Relaxed crystal structures

Rb2CrF4 (I4/mmm), relaxed in r2SCAN+U:
{"group": "I4/mmm", "cell": {"a": 4.319, "c": 13.349}, "sites": [["Rb", "4e", 0, 0, 0.3573], ["Cr", "2a", 0, 0, 0], ["F", "4c", 0, 0.5, 0], ["F", "4e", 0, 0, 0.1488]]}

RbCrZrF7 (Cmcm), relaxed in r2SCAN+U:
{"group": "Cmcm", "cell": {"a": 6.621, "b": 11.451, "c": 8.061}, "sites": [["Rb", "4a", 0, 0, 0], ["Zr", "4c", 0, 0.3143, 0.25], ["Cr", "4c", 0, 0.6897, 0.25], ["F", "4c", 0, 0.4908, 0.25], ["F", "8g", 0.2989, 0.3626, 0.25], ["F", "8g", 0.1863, 0.162, 0.25], ["F", "8f", 0, 0.3045, -0.0032]]}

Rb2MnCrF6 (P4/mmm), relaxed in r2SCAN+U:
{"group": "P4/mmm", "cell": {"a": 4.15, "c": 8.801}, "sites": [["Cr", "1a", 0, 0, 0], ["Mn", "1b", 0, 0, 0.5], ["Rb", "2h", 0.5, 0.5, 0.2555], ["F", "2f", 0, 0.5, 0], ["F", "2e", 0, 0.5, 0.5], ["F", "2g", 0, 0, 0.256]]}

Rb2ZnCrF6 (P4/mmm), relaxed in r2SCAN+U:
{"group": "P4/mmm", "cell": {"a": 4.081, "c": 8.69}, "sites": [["Cr", "1a", 0, 0, 0], ["Zn", "1b", 0, 0, 0.5], ["Rb", "2h", 0.5, 0.5, 0.2618], ["F", "2f", 0, 0.5, 0], ["F", "2e", 0, 0.5, 0.5], ["F", "2g", 0, 0, 0.2655]]}

RbCrZrF7 (Amm2), relaxed in r2SCAN+U:
{"group": "Amm2", "cell": {"a": 4.075, "b": 6.656, "c": 11.358}, "sites": [["Rb", "2a", 0, 0, 0], ["Zr", "2b", 0.5, 0, 0.3149], ["Cr", "2b", 0.5, 0, 0.6929], ["F", "2b", 0.5, 0, 0.4918], ["F", "4e", 0.5, 0.2961, 0.3648], ["F", "4e", 0.5, 0.1832, 0.1633], ["F", "2a", 0, 0, 0.3035], ["F", "2a", 0, 0, 0.7006]]}

RbCrHfF7 (Amm2), relaxed in r2SCAN+U:
{"group": "Amm2", "cell": {"a": 4.052, "b": 6.65, "c": 11.337}, "sites": [["Rb", "2a", 0, 0, 0], ["Hf", "2b", 0.5, 0, 0.3151], ["Cr", "2b", 0.5, 0, 0.6935], ["F", "2b", 0.5, 0, 0.4917], ["F", "4e", 0.5, 0.2948, 0.3651], ["F", "4e", 0.5, 0.1818, 0.1643], ["F", "2a", 0, 0, 0.3053], ["F", "2a", 0, 0, 0.7013]]}

RbCrHfF7 (Cm), relaxed in r2SCAN+U:
{"group": "Cm", "cell": {"a": 13.248, "b": 8.08, "c": 6.53, "beta": 120.87}, "sites": [["Rb", "2a", -0.0601, 0, -0.1061], ["Rb", "2a", 0.5, 0, 0], ["Hf", "4b", 0.131, 0.2496, 0.638], ["Cr", "4b", 0.3108, 0.2501, 0.2742], ["F", "4b", 0.2175, 0.3349, 0.4841], ["F", "4b", 0.2997, 0.195, 0.8729], ["F", "4b", 0.0181, 0.2117, 0.2904], ["F", "4b", 0.1491, 0.2533, -0.0211], ["F", "4b", 0.9607, 0.2566, 0.5942], ["F", "2a", 0.1105, 0, 0.6546], ["F", "2a", 0.6136, 0, 0.6752], ["F", "2a", 0.3043, 0, 0.2934], ["F", "2a", 0.8197, 0, 0.237]]}

RbMnHfF7 (Cm), relaxed in r2SCAN+U:
{"group": "Cm", "cell": {"a": 12.743, "b": 8.212, "c": 6.375, "beta": 116.84}, "sites": [["Rb", "2a", -0.0601, 0, -0.1061], ["Rb", "2a", 0.4802, 0, -0.0386], ["Hf", "4b", 0.1183, 0.2504, 0.6105], ["Mn", "4b", 0.3083, 0.2517, 0.2289], ["F", "4b", 0.209, 0.3101, 0.4302], ["F", "4b", 0.2907, 0.2227, 0.8467], ["F", "4b", -0.0014, 0.234, 0.264], ["F", "4b", 0.1299, 0.2382, -0.055], ["F", "4b", 0.9507, 0.2498, 0.5863], ["F", "2a", 0.1163, 0, 0.5938], ["F", "2a", 0.6093, 0, 0.6447], ["F", "2a", 0.3211, 0, 0.2432], ["F", "2a", 0.8093, 0, 0.1659]]}

Rb2CrVF6 (P4/mmm), relaxed in r2SCAN+U:
{"group": "P4/mmm", "cell": {"a": 4.112, "c": 8.775}, "sites": [["Cr", "1a", 0, 0, 0], ["V", "1b", 0, 0, 0.5], ["Rb", "2h", 0.5, 0.5, 0.2596], ["F", "2f", 0, 0.5, 0], ["F", "2e", 0, 0.5, 0.5], ["F", "2g", 0, 0, 0.2605]]}

Rb2ScCrF6 (Fm-3m), relaxed in r2SCAN+U:
{"group": "Fm-3m", "cell": {"a": 8.704}, "sites": [["Rb", "8c", 0.25, 0.25, 0.25], ["Cr", "4a", 0, 0, 0], ["Sc", "4b", 0.5, 0.5, 0.5], ["F", "24e", 0.268, 0, 0]]}

RbCrHfF7 (Amm2), relaxed in r2SCAN+U:
{"group": "Amm2", "cell": {"a": 8.056, "b": 6.511, "c": 11.406}, "sites": [["Rb", "2a", 0, 0, 0.0293], ["Rb", "2b", 0.5, 0, 0], ["Hf", "4c", 0.2518, 0, 0.3254], ["Cr", "4c", 0.2516, 0, 0.6875], ["F", "4c", 0.3333, 0, 0.49], ["F", "8f", 0.2057, 0.2866, 0.3796], ["F", "8f", 0.2588, 0.1904, 0.1738], ["F", "2a", 0, 0, 0.2962], ["F", "2b", 0.5, 0, 0.2885], ["F", "2a", 0, 0, 0.6571], ["F", "2b", 0.5, 0, 0.7308]]}

Rb2ZnCrF6 (P4/mbm), relaxed in r2SCAN+U:
{"group": "P4/mbm", "cell": {"a": 5.94, "c": 8.202}, "sites": [["Rb", "4e", 0, 0, 0.2468], ["Cr", "2c", 0, 0.5, 0.5], ["Zn", "2d", 0, 0.5, 0], ["F", "4f", 0, 0.5, 0.2446], ["F", "4g", 0.2501, 0.7501, 0], ["F", "4h", 0.2332, 0.7332, 0.5]]}

Rb2MgCrF6 (I4/mmm), relaxed in r2SCAN+U:
{"group": "I4/mmm", "cell": {"a": 5.701, "c": 8.84}, "sites": [["Rb", "4d", 0, 0.5, 0.25], ["Cr", "2a", 0, 0, 0], ["Mg", "2b", 0, 0, 0.5], ["F", "8h", 0.2481, 0.2481, 0], ["F", "4e", 0, 0, 0.2781]]}

Rb2ZnCrF6 (P4/mmm), relaxed in HSE06:
{"group": "P4/mmm", "cell": {"a": 4.091, "c": 8.834}, "sites": [["Cr", "1a", 0, 0, 0], ["Zn", "1b", 0, 0, 0.5], ["Rb", "2h", 0.5, 0.5, 0.263], ["F", "2f", 0, 0.5, 0], ["F", "2e", 0, 0.5, 0.5], ["F", "2g", 0, 0, 0.2667]]}

Rb2ZnCrF6 (P4/mmm), relaxed in PBEsol:
{"group": "P4/mmm", "cell": {"a": 4.147, "c": 8.239}, "sites": [["Cr", "1a", 0, 0, 0], ["Zn", "1b", 0, 0, 0.5], ["Rb", "2h", 0.5, 0.5, 0.2528], ["F", "2f", 0, 0.5, 0], ["F", "2e", 0, 0.5, 0.5], ["F", "2g", 0, 0, 0.2517]]}
